Relaxed surfaces of TiSnPt6 (R-3m)

Miller indices refer to the conventional cell with roughly a = 5.6 Å, c = 27.5 Å. A slab's termination, or an adsorbate's site, needn't be the most stable one. Unless it was free, the lattice is the bulk crystal's, which may come from another functional.

A (0001) slab (12 Pt, 2 Sn and 2 Ti atoms), relaxed in RPBE:
16
Lattice="5.7015 0 0 -2.8507 4.9376 0 0 0 21.7104" pbc="T T F"
Sn 0 0 7.133
Pt -1.39 2.489 7.487
Pt 1.39 2.489 7.487
Pt 0 4.896 7.487
Ti 0 3.292 9.672
Pt 1.444 0.833 9.76
Pt 4.258 0.833 9.76
Pt 2.851 3.271 9.76
Ti 2.851 1.646 12.039
Pt 0 1.667 11.95
Pt -1.407 4.104 11.95
Pt 1.407 4.104 11.95
Pt 2.851 0.041 14.223
Pt 1.461 2.448 14.223
Pt 4.24 2.448 14.223
Sn 0 0 14.578

A (0001) slab with H added as an adsorbate (1 H, 36 Pt, 6 Sn and 6 Ti atoms), relaxed in RPBE with the first 24 atoms held:
49
Lattice="0 9.8753 0 -8.5522 4.9376 0 0 0 21.7104" pbc="T T F"
Sn 0 0 5.883
Sn -2.851 4.938 5.883
Sn -5.701 9.875 5.883
Pt -4.312 2.489 6.237
Pt -1.39 2.489 6.237
Pt -5.701 4.896 6.237
Pt 0 4.896 6.237
Pt -7.163 7.427 6.237
Pt -4.24 7.427 6.237
Pt -1.461 7.427 6.237
Pt -2.851 9.834 6.237
Pt -7.091 12.365 6.237
Ti -5.701 3.292 8.422
Ti 0 3.292 8.422
Ti -2.851 8.229 8.422
Pt -1.444 0.833 8.51
Pt -2.851 3.271 8.51
Pt -7.109 5.771 8.51
Pt -4.294 5.771 8.51
Pt -1.407 5.771 8.51
Pt -5.701 8.208 8.51
Pt 0 8.208 8.51
Pt -7.145 10.709 8.51
Pt -4.258 10.709 8.51
Pt -0.006 1.669 10.702
Pt -7.11 4.105 10.704
Pt -4.294 4.098 10.702
Pt -1.408 4.098 10.702
Pt -2.851 6.604 10.704
Pt -7.144 9.042 10.704
Pt -4.253 9.046 10.702
Pt -1.448 9.046 10.702
Pt -5.696 11.544 10.702
Ti -2.851 1.646 10.757
Ti -5.701 6.584 10.782
Ti 0 6.584 10.782
Pt -4.25 2.454 13.006
Pt -1.451 2.454 13.006
Pt -5.681 4.979 12.979
Pt -0.021 4.979 12.979
Pt -7.102 7.368 12.979
Pt -4.322 7.404 12.979
Pt -1.379 7.404 12.979
Pt -2.851 9.905 13.006
Pt -7.152 12.306 12.979
Sn -8.508 4.912 13.277
Sn -2.851 4.988 13.277
Sn -5.745 9.85 13.277
H -2.851 1.646 13.986

A (0001) slab with H added as an adsorbate (1 H, 36 Pt, 6 Sn and 6 Ti atoms), relaxed in RPBE with the first 24 atoms held:
49
Lattice="0 9.8753 0 -8.5522 4.9376 0 0 0 21.7104" pbc="T T F"
Sn 0 0 5.883
Sn -2.851 4.938 5.883
Sn -5.701 9.875 5.883
Pt -4.312 2.489 6.237
Pt -1.39 2.489 6.237
Pt -5.701 4.896 6.237
Pt 0 4.896 6.237
Pt -7.163 7.427 6.237
Pt -4.24 7.427 6.237
Pt -1.461 7.427 6.237
Pt -2.851 9.834 6.237
Pt -7.091 12.365 6.237
Ti -5.701 3.292 8.422
Ti 0 3.292 8.422
Ti -2.851 8.229 8.422
Pt -1.444 0.833 8.51
Pt -2.851 3.271 8.51
Pt -7.109 5.771 8.51
Pt -4.294 5.771 8.51
Pt -1.407 5.771 8.51
Pt -5.701 8.208 8.51
Pt 0 8.208 8.51
Pt -7.145 10.709 8.51
Pt -4.258 10.709 8.51
Pt -4.288 4.097 10.7
Pt -1.39 4.094 10.7
Pt -8.513 6.601 10.724
Pt -2.842 6.602 10.7
Pt -7.122 9.009 10.724
Pt -4.254 9.044 10.694
Pt -1.446 9.052 10.7
Pt -5.711 11.539 10.7
Pt -7.108 13.975 10.694
Ti -2.841 1.647 10.78
Ti -5.691 6.577 10.757
Ti -8.548 11.513 10.78
Pt -5.71 4.987 12.945
Pt -4.323 7.389 12.945
Pt -1.479 2.444 12.978
Pt -4.254 2.464 12.971
Pt -0.005 4.996 12.978
Pt -1.41 7.39 12.971
Pt -2.888 9.918 12.976
Pt -7.183 12.355 12.976
Pt -7.141 7.415 13.093
Sn -2.842 4.933 13.284
Sn -5.726 9.922 13.271
Sn -0.053 9.873 13.271
H -6.806 7.221 14.634

A (0001) slab with H added as an adsorbate (1 H, 36 Pt, 6 Sn and 6 Ti atoms), relaxed in RPBE with the first 24 atoms held:
49
Lattice="0 9.8753 0 -8.5522 4.9376 0 0 0 21.7104" pbc="T T F"
Sn 0 0 5.883
Sn -2.851 4.938 5.883
Sn -5.701 9.875 5.883
Pt -4.312 2.489 6.237
Pt -1.39 2.489 6.237
Pt -5.701 4.896 6.237
Pt 0 4.896 6.237
Pt -7.163 7.427 6.237
Pt -4.24 7.427 6.237
Pt -1.461 7.427 6.237
Pt -2.851 9.834 6.237
Pt -7.091 12.365 6.237
Ti -5.701 3.292 8.422
Ti 0 3.292 8.422
Ti -2.851 8.229 8.422
Pt -1.444 0.833 8.51
Pt -2.851 3.271 8.51
Pt -7.109 5.771 8.51
Pt -4.294 5.771 8.51
Pt -1.407 5.771 8.51
Pt -5.701 8.208 8.51
Pt 0 8.208 8.51
Pt -7.145 10.709 8.51
Pt -4.258 10.709 8.51
Pt -7.107 4.103 10.719
Pt -4.296 4.103 10.719
Pt -1.412 4.099 10.697
Pt -8.546 6.603 10.697
Pt -2.857 6.603 10.697
Pt -7.147 9.048 10.697
Pt -4.256 9.048 10.697
Pt -1.439 9.037 10.697
Pt -5.701 11.545 10.719
Ti -2.849 1.645 10.773
Ti -5.701 6.585 10.773
Ti -0.001 6.583 10.773
Pt -4.194 2.421 13.05
Pt -1.448 2.442 12.965
Pt -5.701 5.033 13.05
Pt -0.011 4.971 12.965
Pt -7.093 7.4 12.965
Pt -4.31 7.4 12.965
Pt -1.403 7.38 12.965
Pt -2.839 9.908 12.965
Pt -7.209 12.296 13.05
Sn -0.013 0.007 13.314
Sn -2.838 4.945 13.314
Sn -5.701 9.86 13.314
H -5.701 3.292 13.655

A (0001) slab with CO added as an adsorbate (1 C, 1 O, 36 Pt, 6 Sn and 6 Ti atoms), relaxed in RPBE with the first 24 atoms held:
50
Lattice="0 9.8753 0 -8.5522 4.9376 0 0 0 21.7104" pbc="T T F"
Sn 0 0 5.883
Sn -2.851 4.938 5.883
Sn -5.701 9.875 5.883
Pt -4.312 2.489 6.237
Pt -1.39 2.489 6.237
Pt -5.701 4.896 6.237
Pt 0 4.896 6.237
Pt -7.163 7.427 6.237
Pt -4.24 7.427 6.237
Pt -1.461 7.427 6.237
Pt -2.851 9.834 6.237
Pt -7.091 12.365 6.237
Ti -5.701 3.292 8.422
Ti 0 3.292 8.422
Ti -2.851 8.229 8.422
Pt -1.444 0.833 8.51
Pt -2.851 3.271 8.51
Pt -7.109 5.771 8.51
Pt -4.294 5.771 8.51
Pt -1.407 5.771 8.51
Pt -5.701 8.208 8.51
Pt 0 8.208 8.51
Pt -7.145 10.709 8.51
Pt -4.258 10.709 8.51
Ti -2.851 1.646 10.71
Pt -0.012 1.668 10.702
Pt -4.289 4.094 10.702
Pt -1.414 4.09 10.703
Pt -2.849 6.602 10.719
Pt -7.144 9.045 10.719
Pt -4.251 9.052 10.702
Pt -1.453 9.056 10.704
Pt -5.685 11.544 10.703
Pt -7.112 13.98 10.719
Ti -5.702 6.584 10.765
Ti 0 6.584 10.766
Pt -1.46 2.441 13.024
Pt -4.233 2.455 13.024
Pt -5.637 4.978 12.984
Pt -0.071 4.977 12.984
Pt -7.126 7.332 12.984
Pt -4.342 7.444 12.984
Pt -1.356 7.451 12.984
Pt -2.859 9.922 13.025
Pt -7.124 12.264 12.984
Sn -8.436 4.872 13.278
Sn -2.85 5.073 13.277
Sn -5.816 9.809 13.278
C -2.851 1.651 14.436
O -2.851 1.651 15.63

A (0001) slab with CO added as an adsorbate (1 C, 1 O, 36 Pt, 6 Sn and 6 Ti atoms), relaxed in RPBE with the first 24 atoms held:
50
Lattice="0 9.8753 0 -8.5522 4.9376 0 0 0 21.7104" pbc="T T F"
Sn 0 0 5.883
Sn -2.851 4.938 5.883
Sn -5.701 9.875 5.883
Pt -4.312 2.489 6.237
Pt -1.39 2.489 6.237
Pt -5.701 4.896 6.237
Pt 0 4.896 6.237
Pt -7.163 7.427 6.237
Pt -4.24 7.427 6.237
Pt -1.461 7.427 6.237
Pt -2.851 9.834 6.237
Pt -7.091 12.365 6.237
Ti -5.701 3.292 8.422
Ti 0 3.292 8.422
Ti -2.851 8.229 8.422
Pt -1.444 0.833 8.51
Pt -2.851 3.271 8.51
Pt -7.109 5.771 8.51
Pt -4.294 5.771 8.51
Pt -1.407 5.771 8.51
Pt -5.701 8.208 8.51
Pt 0 8.208 8.51
Pt -7.145 10.709 8.51
Pt -4.258 10.709 8.51
Ti -2.862 1.652 10.718
Pt -0.028 1.668 10.716
Pt -7.115 4.11 10.713
Pt -4.297 4.105 10.687
Pt -1.421 4.085 10.713
Pt -2.845 6.607 10.717
Pt -7.143 9.032 10.717
Pt -4.246 9.067 10.714
Pt -1.456 9.062 10.715
Pt -5.708 11.544 10.685
Ti -5.705 6.595 10.766
Ti -0.012 6.58 10.765
Pt -4.268 12.331 12.935
Pt -5.608 4.986 12.97
Pt -0.042 4.964 12.986
Pt -7.122 7.332 12.989
Pt -4.323 7.436 12.987
Pt -1.361 7.432 12.989
Pt -7.126 12.244 12.97
Pt -1.48 2.467 13.066
Pt -2.859 9.925 13.066
Sn -8.379 4.837 13.243
Sn -2.826 5.031 13.294
Sn -5.768 9.808 13.292
C -2.42 1.402 14.55
O -2.515 1.455 15.73
